Relaxed crystal structures

FeCr2O4 (I41/amd), relaxed in r2SCAN+U:
{"group": "I4_1/amd", "origin": 2, "cell": {"a": 5.895, "c": 8.522}, "sites": [["Fe", "4a", 0, 0.75, 0.125], ["Cr", "8d", 0, 0, 0.5], ["O", "16h", 0, 0.0228, 0.2658]]}
